Relaxed structures from a DFT study of gaseous W(C6H6)(CO)2; name: (benzene)dicarbonyltungsten

They can include metastable forms and fragments. An ion may have rearranged or come apart. Learned potentials proposed many of the starting structures.

The neutral form of W(C6H6)(CO)2 (8 C, 6 H, 2 O and 1 W atoms, singlet), relaxed in ωB97X-D3(BJ):
17
pbc="F F F"
W -0.815 -0.128 0.437
C 0.325 1.546 -0.653
C 0.393 0.299 -1.356
C 0.928 -0.857 -0.698
C 1.388 -0.753 0.656
C 1.198 0.443 1.379
C 0.66 1.608 0.716
H -0.095 2.425 -1.147
H 0.082 0.236 -2.399
H 1.025 -1.797 -1.242
H 1.782 -1.635 1.164
H 1.477 0.495 2.433
H 0.53 2.539 1.269
C -1.41 -2.019 0.663
O -1.666 -3.143 0.735
C -2.459 0.251 -0.627
O -3.344 0.491 -1.329

The cation of W(C6H6)(CO)2 (8 C, 6 H, 2 O and 1 W atoms, charge +1, doublet), relaxed in ωB97X-D3(BJ):
17
pbc="F F F"
W -0.816 -0.254 0.217
C 0.354 1.532 -0.717
C 0.548 0.321 -1.439
C 1.082 -0.839 -0.775
C 1.421 -0.779 0.606
C 1.057 0.362 1.349
C 0.518 1.526 0.683
H -0.027 2.421 -1.224
H 0.32 0.279 -2.506
H 1.258 -1.756 -1.342
H 1.852 -1.648 1.106
H 1.204 0.377 2.431
H 0.261 2.414 1.266
C -1.383 -2.138 0.858
O -1.592 -3.198 1.204
C -2.575 0.461 -0.605
O -3.48 0.921 -1.111

The anion of W(C6H6)(CO)2 (8 C, 6 H, 2 O and 1 W atoms, charge -1, doublet), relaxed in ωB97X-D3(BJ):
17
pbc="F F F"
W -0.756 -0.317 0.065
C 0.359 1.58 -0.603
C 0.717 0.539 -1.479
C 1.122 -0.759 -0.971
C 1.456 -0.821 0.44
C 1.097 0.22 1.316
C 0.383 1.388 0.835
H -0.106 2.482 -1.01
H 0.523 0.653 -2.549
H 1.447 -1.546 -1.654
H 1.832 -1.76 0.855
H 1.201 0.068 2.394
H 0.151 2.214 1.51
C -1.554 -1.638 1.313
O -2.014 -2.422 2.06
C -2.435 -0.03 -0.955
O -3.424 0.149 -1.566

The neutral form of W(C6H6)(CO) (7 C, 6 H, 1 O and 1 W atoms, singlet), relaxed in ωB97X-D3(BJ):
15
pbc="F F F"
W 0.125 1.1 0.411
C -1.713 0.116 -0.498
C -0.812 0.405 -1.541
C 0.585 0.051 -1.427
C 0.989 -0.778 -0.323
C 0.078 -1.069 0.733
C -1.259 -0.539 0.708
H -2.736 0.498 -0.548
H -1.145 1.008 -2.39
H 1.285 0.277 -2.233
H 2.033 -1.086 -0.238
H 0.428 -1.598 1.621
H -1.955 -0.758 1.519
C 1.607 1.224 1.729
O 2.491 1.149 2.474

The cation of W(C6H6)(CO) (7 C, 6 H, 1 O and 1 W atoms, charge +1, doublet), relaxed in ωB97X-D3(BJ):
15
pbc="F F F"
W 0.671 -0.984 -0.03
C 0.965 1.187 0.111
C 0.77 0.724 1.457
C -0.363 -0.061 1.767
C -1.301 -0.389 0.73
C -1.137 0.099 -0.602
C 0.015 0.902 -0.917
H 1.883 1.721 -0.147
H 1.521 0.935 2.221
H -0.498 -0.463 2.773
H -2.129 -1.069 0.948
H -1.861 -0.156 -1.377
H 0.177 1.264 -1.933
C 0.695 -1.728 -1.95
O 0.591 -1.982 -3.052

The anion of W(C6H6)(CO) (7 C, 6 H, 1 O and 1 W atoms, charge -1, doublet), relaxed in ωB97X-D3(BJ):
15
pbc="F F F"
W 0.129 1.121 0.438
C -1.712 0.105 -0.502
C -0.814 0.406 -1.538
C 0.593 0.074 -1.416
C 0.983 -0.807 -0.342
C 0.077 -1.112 0.703
C -1.25 -0.544 0.71
H -2.729 0.502 -0.543
H -1.146 1.035 -2.368
H 1.292 0.3 -2.224
H 2.029 -1.117 -0.257
H 0.431 -1.656 1.583
H -1.946 -0.783 1.517
C 1.581 1.264 1.737
O 2.481 1.211 2.5
